Relaxed crystal structures

LiVO2(OH)2 (P21), relaxed in r2SCAN+rVV10:
{"group": "P2_1", "cell": {"a": 6.363, "b": 5.056, "c": 5.273, "beta": 104.91}, "sites": [["V", "2a", 0.7134, 0, 0.8214], ["Li", "2a", 0.2073, -0.0123, 0.8189], ["O", "2a", 0.9055, 0.8967, 0.6417], ["O", "2a", 0.4418, 0.8929, 0.6611], ["O", "2a", 0.7847, 0.8725, 0.1163], ["O", "2a", 0.7157, 0.3261, 0.8445], ["H", "2a", 0.8666, 0.9317, 0.4506], ["H", "2a", 0.3907, 0.9176, 0.4676]]}

Li2VO3(OH) (P21), relaxed in r2SCAN+rVV10:
{"group": "P2_1", "cell": {"a": 6.294, "b": 4.947, "c": 10.486, "beta": 97.07}, "sites": [["V", "2a", 0.6802, 0, 0.6558], ["V", "2a", 0.2137, 0.4866, 0.8278], ["Li", "2a", 0.1713, 0.9767, 0.6556], ["Li", "2a", 0.7159, 0.4819, 0.8331], ["Li", "2a", 0.9877, 0.9855, 0.9152], ["Li", "2a", 0.4795, 0.9841, 0.9143], ["O", "2a", 0.8864, 0.8936, 0.5669], ["O", "2a", 0.4274, 0.8902, 0.5794], ["O", "2a", 0.6795, 0.3331, 0.6626], ["O", "2a", 0.7157, 0.884, 0.8072], ["O", "2a", 0.1793, 0.3676, 0.6767], ["O", "2a", 0.2142, 0.8341, 0.8279], ["O", "2a", 0.0055, 0.3791, 0.9086], ["O", "2a", 0.4559, 0.3785, 0.9078], ["H", "2a", 0.8649, 0.9073, 0.4682], ["H", "2a", 0.3934, 0.914, 0.484]]}

VO2F·H2O (P1), relaxed in r2SCAN+rVV10:
{"group": "P1", "cell": {"a": 4.253, "b": 3.415, "c": 5.394, "alpha": 103.76, "beta": 111.93, "gamma": 91.08}, "sites": [["V", "1a", 0.067, 0.0625, 0.027], ["O", "1a", 0.4264, 0.0573, 0.0036], ["O", "1a", -0.0653, 0.5759, 0.0183], ["F", "1a", 0.1992, 0.2351, 0.4117], ["O", "1a", 0.7943, 0.9331, 0.6083], ["H", "1a", 0.9285, 1.0449, 0.5211], ["H", "1a", 0.5791, 1.0544, 0.5595]]}

VO2F·H2O (Pc), relaxed in r2SCAN+rVV10:
{"group": "Pc", "cell": {"a": 5.644, "b": 4.925, "c": 5.215, "beta": 118.05}, "sites": [["V", "2a", 0.016, 0.7455, 0.943], ["O", "2a", 0.9244, -0.0548, 0.6631], ["O", "2a", 0.0658, 0.452, 0.8237], ["F", "2a", 0.36, 0.8615, 0.16], ["O", "2a", 0.6145, 0.6574, 0.8081], ["H", "2a", 0.5061, 0.8247, 0.7515], ["H", "2a", 0.5768, 0.5636, 0.9498]]}

VO2(OH)·H2O (Pc), relaxed in r2SCAN+rVV10:
{"group": "Pc", "cell": {"a": 5.429, "b": 5.23, "c": 5.262, "beta": 117.22}, "sites": [["V", "2a", 0.016, 0.7349, 0.943], ["O", "2a", 1.0044, 0.9453, 0.7105], ["O", "2a", -0.0003, 0.4567, 0.7851], ["O", "2a", 0.4036, 0.7687, 0.1851], ["O", "2a", 0.6047, 0.7703, 0.8208], ["H", "2a", 0.5305, 0.949, 0.761], ["H", "2a", 0.5566, 0.7346, 0.9793], ["H", "2a", 0.4642, 0.6757, 0.3627]]}

VO2F·H2O (Pc), relaxed in r2SCAN+D4:
{"group": "Pc", "cell": {"a": 5.907, "b": 4.975, "c": 5.14, "beta": 117.47}, "sites": [["V", "2a", 0.057, 0.789, 0.013], ["O", "2a", 0.9423, 0.9538, 0.6873], ["F", "2a", 0.082, 0.4491, 0.8576], ["O", "2a", 0.3518, 0.8648, 0.1722], ["O", "2a", 0.6481, 0.6419, 0.8429], ["H", "2a", 0.5394, 0.8008, 0.7884], ["H", "2a", 0.6172, 0.5477, 0.9903]]}

VO2(OH)·H2O (Pc), relaxed in r2SCAN+D4:
{"group": "Pc", "cell": {"a": 5.722, "b": 5.037, "c": 5.116, "beta": 117.35}, "sites": [["V", "2a", 0.067, 0.7455, 0.015], ["O", "2a", 0.9222, 0.9481, 0.6338], ["O", "2a", 0.0768, 0.459, 0.7901], ["O", "2a", 0.3616, 0.8596, 0.1441], ["O", "2a", 0.6197, 0.6453, 0.7888], ["H", "2a", 0.5059, 0.8012, 0.7207], ["H", "2a", 0.5785, 0.563, 0.9352], ["H", "2a", 0.7825, 0.8624, 0.4655]]}

VO2F·H2O (Pc), relaxed in r2SCAN+rVV10:
{"group": "Pc", "cell": {"a": 5.857, "b": 4.958, "c": 5.125, "beta": 117.64}, "sites": [["V", "2a", 0.057, 0.7888, 0.013], ["O", "2a", 0.94, 0.9506, 0.6836], ["F", "2a", 0.0845, 0.4463, 0.8614], ["O", "2a", 0.3548, 0.8667, 0.1731], ["O", "2a", 0.6467, 0.6404, 0.8441], ["H", "2a", 0.5372, 0.8006, 0.7887], ["H", "2a", 0.6156, 0.5465, 0.9926]]}

V(NH3)O2F (Pc), relaxed in r2SCAN+D4:
{"group": "Pc", "cell": {"a": 5.949, "b": 5.218, "c": 5.298, "beta": 119.23}, "sites": [["V", "2a", 0.06, 0.7842, 0.015], ["O", "2a", 0.9804, 0.9594, 0.719], ["F", "2a", 0.061, 0.4614, 0.8669], ["O", "2a", 0.3682, 0.8119, 0.2186], ["N", "2a", 0.652, 0.6873, 0.8701], ["H", "2a", 0.5889, 0.77, 0.9976], ["H", "2a", 0.5378, 0.7579, 0.6675], ["H", "2a", 0.6145, 0.4966, 0.862]]}

V(NH3)O2F (Pc), relaxed in r2SCAN+D4:
{"group": "Pc", "cell": {"a": 5.715, "b": 5.23, "c": 5.37, "beta": 119.08}, "sites": [["V", "2a", 0.039, 0.7442, 0.989], ["O", "2a", 0.9957, 0.9621, 0.7535], ["O", "2a", 0.0555, 0.4754, 0.8412], ["F", "2a", 0.3986, 0.7963, 0.2482], ["N", "2a", 0.6333, 0.7053, 0.8638], ["H", "2a", 0.5909, 0.7942, 1.0053], ["H", "2a", 0.5139, 0.7835, 0.6688], ["H", "2a", 0.5799, 0.5182, 0.8532]]}

VO2F·H2O (P1), relaxed in r2SCAN+rVV10:
{"group": "P1", "cell": {"a": 5.762, "b": 4.926, "c": 5.156, "alpha": 89.27, "beta": 118.03, "gamma": 90.31}, "sites": [["V", "1a", 0.055, 0.78, 0], ["V", "1a", 0.0192, 0.2436, 0.4623], ["O", "1a", 0.9373, 0.9453, 0.6807], ["O", "1a", 0.9279, 0.0492, 0.1727], ["O", "1a", 0.0665, 0.541, 0.3434], ["O", "1a", 0.358, 0.8696, 0.1766], ["O", "1a", 0.6271, 0.6358, 0.8112], ["O", "1a", 0.6363, 0.3406, 0.3479], ["F", "1a", 0.0895, 0.4401, 0.8579], ["F", "1a", 0.3556, 0.1335, 0.6689], ["H", "1a", 0.5134, 0.7953, 0.7407], ["H", "1a", 0.5799, 0.5422, 0.9468], ["H", "1a", 0.53, 0.1724, 0.3005], ["H", "1a", 0.6109, 0.4387, 0.4984]]}
